Relaxed structures from a DFT study of N on C's site at the 30° Shockley partial in C (Fd-3m)

They can include metastable forms and reference structures, such as a clean host or a free molecule. Learned potentials proposed many of the starting structures, and made any amorphous part.

The defect in the perfect supercell (C575N, charge +1), relaxed in r2SCAN:
576
Lattice="13.0796 -12.3316 0 13.0796 12.3316 0 0 0 10.0687" pbc="T T T"
C 13.08 -10.79 0
C 14.533 -10.276 0
C 10.173 -8.735 0
C 14.533 -8.735 0
C 11.627 -8.221 0
C 15.986 -8.221 0
C 7.267 -6.679 0
C 11.626 -6.679 0
C 15.985 -6.68 0
C 8.72 -6.166 0
C 13.08 -6.166 0
C 17.439 -6.166 0
C 8.72 -4.624 0
C 13.079 -4.624 0
C 5.813 -4.111 0
C 10.173 -4.11 0
C 14.533 -4.11 0
C 18.897 -4.107 0.003
C 5.813 -2.569 0
C 10.173 -2.569 0
C 14.532 -2.569 0
C 18.891 -2.568 -0.001
C 23.254 -2.568 0.002
C 2.907 -2.055 0
C 7.267 -2.055 0
C 11.626 -2.055 0
C 15.985 -2.055 0
C 20.344 -2.061 0.003
C 2.907 -0.514 0
C 7.267 -0.514 0
C 11.626 -0.514 0
C 15.986 -0.513 0
C 24.706 -0.513 0
C 0.001 0 0
C 4.36 0 0
C 8.72 0 0
C 13.079 0 0
C 17.439 0.001 0
C 21.8 0.001 0
C 4.36 1.541 0
C 8.72 1.541 0
C 13.08 1.541 0
C 17.439 1.542 0
C 21.8 1.543 0
C 5.814 2.055 0
C 10.173 2.055 0
C 14.533 2.055 0
C 18.893 2.055 0
C 23.253 2.055 0
C 5.813 3.596 0
C 10.174 3.597 0
C 14.533 3.597 0
C 18.893 3.597 0
C 7.267 4.109 0
C 11.627 4.11 0
C 15.986 4.111 0
C 20.346 4.111 0
C 7.266 5.651 0.002
C 11.628 5.651 0
C 15.987 5.652 0
C 13.081 6.166 0
C 17.44 6.166 0
C 8.728 7.702 0.013
C 13.08 7.707 0
C 17.44 7.707 0
C 14.534 8.221 0
C 14.534 9.762 0
C 11.629 10.277 0
C 12.354 -10.276 1.258
C 12.353 -8.735 1.258
C 16.712 -8.735 1.258
C 9.447 -8.221 1.258
C 13.807 -8.221 1.258
C 9.447 -6.679 1.258
C 13.806 -6.68 1.258
C 18.165 -6.681 1.259
C 6.54 -6.166 1.258
C 10.9 -6.166 1.258
C 15.26 -6.166 1.258
C 6.54 -4.624 1.258
C 10.9 -4.624 1.258
C 15.26 -4.625 1.258
C 19.619 -4.626 1.26
C 7.993 -4.111 1.258
C 12.353 -4.11 1.258
C 16.715 -4.11 1.258
C 21.067 -4.107 1.257
C 3.634 -2.569 1.258
C 7.993 -2.569 1.258
C 12.353 -2.569 1.258
C 16.713 -2.569 1.258
C 21.075 -2.568 1.26
C 5.087 -2.055 1.258
C 9.447 -2.055 1.258
C 13.806 -2.055 1.258
C 18.165 -2.054 1.26
C 22.527 -2.054 1.26
C 0.727 -0.514 1.258
C 5.087 -0.514 1.258
C 9.447 -0.514 1.258
C 13.806 -0.514 1.258
C 18.166 -0.513 1.258
C 22.527 -0.513 1.259
C 2.18 0 1.258
C 6.54 0 1.258
C 10.9 0 1.258
C 15.259 0 1.258
C 19.619 -0.002 1.258
C 23.98 0.001 1.259
C 2.18 1.541 1.258
C 6.54 1.541 1.258
C 10.9 1.542 1.258
C 15.26 1.542 1.258
C 19.62 1.541 1.258
C 23.98 1.542 1.258
C 3.633 2.055 1.258
C 7.993 2.055 1.258
C 12.353 2.055 1.258
C 16.713 2.055 1.258
C 21.073 2.055 1.258
C 7.993 3.597 1.259
C 12.354 3.597 1.258
C 16.713 3.597 1.258
C 21.073 3.597 1.258
C 5.086 4.11 1.259
C 9.445 4.111 1.257
C 13.807 4.11 1.258
C 18.166 4.11 1.258
C 9.448 5.654 1.26
C 13.807 5.652 1.258
C 18.166 5.652 1.258
C 6.539 6.164 1.26
C 10.9 6.165 1.258
C 15.26 6.166 1.258
C 10.898 7.705 1.26
C 15.26 7.707 1.258
C 12.352 8.222 1.257
C 16.713 8.221 1.258
C 12.353 9.763 1.259
C 13.807 10.277 1.258
C 13.08 -10.79 2.517
C 14.533 -10.276 2.517
C 10.173 -8.734 2.517
C 14.533 -8.735 2.517
C 11.627 -8.221 2.517
C 15.986 -8.221 2.517
C 7.267 -6.679 2.517
C 11.627 -6.679 2.517
C 15.986 -6.68 2.517
C 8.72 -6.166 2.517
C 13.08 -6.166 2.517
C 17.439 -6.166 2.517
C 8.72 -4.624 2.517
C 13.08 -4.624 2.517
C 17.439 -4.625 2.517
C 5.813 -4.111 2.517
C 10.173 -4.11 2.517
C 14.534 -4.11 2.517
C 18.892 -4.11 2.518
C 5.813 -2.569 2.517
C 10.173 -2.569 2.517
C 14.533 -2.569 2.517
C 18.892 -2.569 2.518
C 23.254 -2.569 2.518
C 2.907 -2.055 2.517
C 7.267 -2.055 2.517
C 11.626 -2.055 2.517
C 15.986 -2.055 2.517
C 20.345 -2.054 2.518
C 2.907 -0.514 2.517
C 7.266 -0.514 2.517
C 11.626 -0.513 2.517
C 15.986 -0.514 2.517
C 20.347 -0.513 2.517
C 24.707 -0.513 2.517
C 0.001 0 2.517
C 4.36 0 2.517
C 8.72 0 2.517
C 13.079 0 2.517
C 17.439 0 2.517
C 21.8 0.001 2.517
C 4.36 1.541 2.517
C 8.72 1.542 2.517
C 13.08 1.542 2.517
C 17.44 1.542 2.517
C 21.8 1.542 2.517
C 5.813 2.055 2.517
C 10.173 2.056 2.517
C 14.533 2.055 2.517
C 18.893 2.055 2.517
C 23.253 2.056 2.517
C 5.813 3.596 2.517
C 10.173 3.598 2.517
C 14.533 3.597 2.517
C 18.893 3.596 2.517
C 7.266 4.11 2.517
C 11.627 4.111 2.517
C 15.986 4.111 2.517
C 20.346 4.11 2.517
C 7.266 5.651 2.518
C 11.627 5.652 2.517
C 15.986 5.652 2.517
C 8.719 6.165 2.517
C 13.08 6.166 2.517
C 17.44 6.166 2.517
C 8.723 7.705 2.517
C 13.079 7.707 2.517
C 17.439 7.707 2.517
C 10.174 8.222 2.517
C 14.533 8.221 2.517
C 14.533 9.762 2.517
C 11.627 10.277 2.517
C 12.354 -10.276 3.776
C 12.353 -8.735 3.776
C 16.713 -8.735 3.776
C 9.447 -8.221 3.776
C 13.807 -8.221 3.776
C 9.447 -6.679 3.776
C 13.806 -6.68 3.776
C 18.166 -6.68 3.776
C 6.54 -6.166 3.776
C 10.9 -6.166 3.776
C 15.26 -6.166 3.776
C 6.54 -4.624 3.776
C 10.9 -4.624 3.776
C 15.26 -4.625 3.776
C 19.619 -4.625 3.775
C 7.993 -4.111 3.776
C 12.354 -4.11 3.776
C 16.713 -4.11 3.776
C 21.071 -4.109 3.775
C 3.633 -2.569 3.776
C 7.993 -2.569 3.776
C 12.353 -2.569 3.776
C 16.712 -2.569 3.776
C 21.074 -2.569 3.775
C 5.087 -2.055 3.776
C 9.447 -2.055 3.776
C 13.806 -2.055 3.776
C 18.165 -2.054 3.776
C 22.526 -2.054 3.776
C 0.727 -0.514 3.776
C 5.087 -0.514 3.776
C 9.446 -0.514 3.776
C 13.806 -0.514 3.776
C 18.166 -0.513 3.776
C 22.527 -0.513 3.776
C 2.18 0 3.776
C 6.54 0 3.776
C 10.899 0 3.776
C 15.259 0 3.776
C 19.619 0 3.776
C 23.98 0.001 3.776
C 2.18 1.541 3.776
C 6.54 1.541 3.776
C 10.9 1.542 3.776
C 15.26 1.541 3.776
C 19.62 1.541 3.776
C 23.98 1.542 3.776
C 3.633 2.055 3.776
C 7.993 2.055 3.776
C 12.353 2.055 3.776
C 16.713 2.055 3.776
C 21.073 2.055 3.776
C 7.993 3.596 3.776
C 12.353 3.597 3.776
C 16.713 3.597 3.776
C 21.073 3.597 3.776
C 5.086 4.11 3.776
C 9.446 4.11 3.776
C 13.806 4.111 3.776
C 18.166 4.11 3.776
C 9.447 5.651 3.776
C 13.806 5.652 3.776
C 18.166 5.652 3.776
C 6.539 6.165 3.776
C 10.9 6.166 3.776
C 15.26 6.166 3.776
C 10.901 7.707 3.776
C 15.259 7.707 3.776
C 12.353 8.221 3.776
C 16.713 8.221 3.776
C 12.354 9.763 3.776
C 13.807 10.277 3.776
C 13.08 -10.79 5.034
C 14.533 -10.276 5.034
C 10.173 -8.734 5.034
C 14.533 -8.735 5.034
C 11.627 -8.221 5.034
C 15.986 -8.221 5.034
C 7.267 -6.68 5.034
C 11.627 -6.679 5.034
C 15.986 -6.68 5.034
C 8.72 -6.166 5.034
C 13.08 -6.166 5.034
C 17.439 -6.166 5.034
C 8.72 -4.624 5.034
C 13.08 -4.624 5.034
C 17.439 -4.625 5.034
C 5.813 -4.111 5.034
C 10.173 -4.11 5.034
C 14.534 -4.11 5.034
C 18.892 -4.11 5.033
C 5.813 -2.569 5.034
C 10.173 -2.569 5.034
C 14.533 -2.569 5.034
C 18.892 -2.569 5.034
C 23.254 -2.569 5.033
C 2.907 -2.055 5.034
C 7.267 -2.055 5.034
C 11.626 -2.055 5.034
C 15.986 -2.055 5.034
C 20.345 -2.054 5.033
C 2.907 -0.514 5.034
C 7.266 -0.514 5.034
C 11.626 -0.513 5.034
C 15.986 -0.514 5.034
C 20.347 -0.513 5.034
C 24.707 -0.513 5.034
C 0.001 0 5.034
C 4.36 0 5.034
C 8.72 0 5.034
C 13.079 0 5.034
C 17.439 0 5.034
C 21.8 0.001 5.034
C 4.36 1.541 5.034
C 8.72 1.542 5.034
C 13.08 1.542 5.034
C 17.44 1.542 5.034
C 21.8 1.542 5.034
C 5.813 2.055 5.034
C 10.173 2.056 5.035
C 14.533 2.055 5.034
C 18.893 2.055 5.034
C 23.253 2.056 5.034
C 5.813 3.596 5.034
C 10.173 3.598 5.034
C 14.533 3.597 5.034
C 18.893 3.596 5.034
C 7.266 4.11 5.034
C 11.627 4.11 5.034
C 15.986 4.111 5.034
C 20.346 4.11 5.034
C 7.266 5.651 5.033
C 11.627 5.652 5.034
C 15.986 5.652 5.034
C 8.719 6.165 5.034
C 13.08 6.166 5.034
C 17.44 6.166 5.034
C 8.723 7.705 5.034
C 13.079 7.707 5.034
C 17.439 7.707 5.034
C 10.174 8.222 5.034
C 14.533 8.221 5.035
C 14.533 9.762 5.034
C 11.627 10.277 5.034
C 12.354 -10.276 6.293
C 12.353 -8.735 6.293
C 16.713 -8.735 6.293
C 9.447 -8.221 6.293
C 13.807 -8.221 6.293
C 9.447 -6.679 6.293
C 13.806 -6.68 6.293
C 18.165 -6.681 6.292
C 6.54 -6.166 6.293
C 10.9 -6.166 6.293
C 15.26 -6.166 6.293
C 6.54 -4.624 6.293
C 10.9 -4.624 6.293
C 15.26 -4.625 6.293
C 19.619 -4.626 6.291
C 7.993 -4.111 6.293
C 12.353 -4.11 6.293
C 16.715 -4.11 6.293
C 21.067 -4.107 6.294
C 3.634 -2.569 6.293
C 7.993 -2.569 6.293
C 12.353 -2.569 6.293
C 16.712 -2.569 6.293
C 21.075 -2.567 6.291
C 5.087 -2.055 6.293
C 9.447 -2.055 6.293
C 13.806 -2.055 6.293
C 18.165 -2.054 6.291
C 22.527 -2.054 6.291
C 0.727 -0.514 6.293
C 5.087 -0.514 6.293
C 9.447 -0.514 6.293
C 13.806 -0.514 6.293
C 18.166 -0.513 6.293
C 22.527 -0.513 6.292
C 2.18 0 6.293
C 6.54 0 6.293
C 10.9 0 6.293
C 15.259 0 6.293
C 19.619 -0.002 6.293
C 23.98 0.001 6.292
C 2.18 1.541 6.293
C 6.54 1.541 6.293
C 10.9 1.542 6.293
C 15.26 1.542 6.293
C 19.62 1.541 6.293
C 23.98 1.542 6.293
C 3.633 2.055 6.293
C 7.993 2.055 6.293
C 12.353 2.055 6.293
C 16.713 2.055 6.293
C 21.073 2.055 6.293
C 7.993 3.596 6.293
C 12.354 3.596 6.293
C 16.713 3.597 6.293
C 21.073 3.597 6.293
C 5.086 4.11 6.293
C 9.445 4.111 6.294
C 13.807 4.11 6.293
C 18.166 4.11 6.293
C 9.448 5.654 6.291
C 13.807 5.652 6.293
C 18.166 5.652 6.293
C 6.539 6.164 6.291
C 10.9 6.165 6.293
C 15.26 6.166 6.293
C 10.898 7.705 6.291
C 15.26 7.707 6.293
C 12.353 8.222 6.294
C 16.713 8.221 6.293
C 12.353 9.763 6.293
C 13.807 10.277 6.293
C 18.897 -4.107 7.547
C 23.254 -2.568 7.549
C 20.344 -2.06 7.548
C 7.266 5.651 7.549
C 8.728 7.702 7.538
C 13.08 -10.79 7.551
C 14.533 -10.276 7.551
C 10.173 -8.735 7.551
C 14.533 -8.735 7.551
C 11.627 -8.221 7.551
C 15.986 -8.221 7.551
C 7.267 -6.679 7.551
C 11.626 -6.679 7.551
C 15.985 -6.68 7.551
C 8.72 -6.166 7.551
C 13.08 -6.166 7.551
C 17.439 -6.166 7.551
C 8.72 -4.624 7.551
C 13.079 -4.624 7.551
C 17.439 -4.626 7.554
C 5.813 -4.111 7.551
C 10.173 -4.11 7.551
C 14.533 -4.11 7.551
C 5.813 -2.569 7.551
C 10.173 -2.569 7.551
C 14.532 -2.569 7.551
C 18.891 -2.567 7.551
C 2.907 -2.055 7.551
C 7.267 -2.055 7.551
C 11.626 -2.055 7.551
C 15.986 -2.055 7.551
C 2.907 -0.514 7.551
C 7.267 -0.514 7.551
C 11.626 -0.514 7.551
C 15.986 -0.513 7.551
C 20.348 -0.512 7.554
C 24.706 -0.513 7.551
C 0.001 0 7.551
C 4.36 0 7.551
C 8.72 0 7.551
C 13.079 0 7.551
C 17.439 0.001 7.551
C 21.8 0.001 7.551
C 4.36 1.541 7.551
C 8.72 1.541 7.551
C 13.08 1.541 7.551
C 17.439 1.542 7.551
C 21.8 1.543 7.551
C 5.813 2.055 7.551
C 10.173 2.055 7.551
C 14.533 2.055 7.551
C 18.893 2.055 7.551
C 23.253 2.055 7.551
C 5.813 3.596 7.551
C 10.174 3.597 7.551
C 14.533 3.597 7.551
C 18.893 3.597 7.551
C 7.267 4.109 7.551
C 11.627 4.11 7.551
C 15.986 4.111 7.551
C 20.346 4.111 7.551
C 11.628 5.651 7.551
C 15.987 5.652 7.551
C 8.717 6.164 7.557
C 13.081 6.166 7.551
C 17.44 6.166 7.551
C 13.08 7.707 7.551
C 17.44 7.707 7.551
C 10.174 8.225 7.557
C 14.534 8.221 7.551
C 14.534 9.762 7.551
C 11.629 10.277 7.551
C 12.353 -10.277 8.81
C 12.353 -8.735 8.81
C 16.713 -8.734 8.81
C 9.447 -8.221 8.81
C 13.806 -8.221 8.81
C 9.447 -6.679 8.81
C 13.806 -6.68 8.81
C 18.164 -6.677 8.81
C 6.54 -6.166 8.81
C 10.9 -6.166 8.81
C 15.259 -6.166 8.81
C 6.54 -4.624 8.81
C 10.9 -4.624 8.81
C 15.259 -4.625 8.81
C 19.604 -4.63 8.81
C 7.993 -4.111 8.81
C 12.353 -4.11 8.81
C 16.712 -4.11 8.81
N 21.073 -4.11 8.81
C 3.634 -2.569 8.81
C 7.993 -2.569 8.81
C 12.353 -2.569 8.81
C 16.712 -2.569 8.81
C 21.073 -2.553 8.81
C 5.087 -2.055 8.81
C 9.447 -2.055 8.81
C 13.806 -2.055 8.81
C 18.164 -2.054 8.81
C 22.53 -2.061 8.81
C 0.727 -0.513 8.81
C 5.087 -0.514 8.81
C 9.447 -0.514 8.81
C 13.806 -0.514 8.81
C 18.166 -0.513 8.81
C 22.523 -0.512 8.81
C 2.181 0 8.81
C 6.54 0 8.81
C 10.9 0 8.81
C 15.259 0 8.81
C 19.619 0 8.81
C 23.98 -0.002 8.81
C 2.18 1.542 8.81
C 6.54 1.541 8.81
C 10.9 1.542 8.81
C 15.26 1.542 8.81
C 19.62 1.542 8.81
C 23.979 1.541 8.81
C 3.634 2.055 8.81
C 7.993 2.054 8.81
C 12.353 2.055 8.81
C 16.713 2.056 8.81
C 21.073 2.056 8.81
C 7.993 3.595 8.81
C 12.354 3.596 8.81
C 16.713 3.597 8.81
C 21.073 3.597 8.81
C 5.088 4.111 8.81
C 9.446 4.109 8.81
C 13.807 4.11 8.81
C 18.166 4.11 8.81
C 9.449 5.651 8.81
C 13.807 5.652 8.81
C 18.166 5.652 8.81
C 6.546 6.164 8.81
C 10.902 6.165 8.81
C 15.26 6.166 8.81
C 10.902 7.705 8.81
C 15.26 7.707 8.81
C 12.355 8.222 8.81
C 16.713 8.221 8.81
C 12.354 9.763 8.81
C 13.808 10.277 8.81
C 17.439 -4.626 10.066
C 20.348 -0.512 10.066
C 8.717 6.164 10.063
C 10.174 8.225 10.063
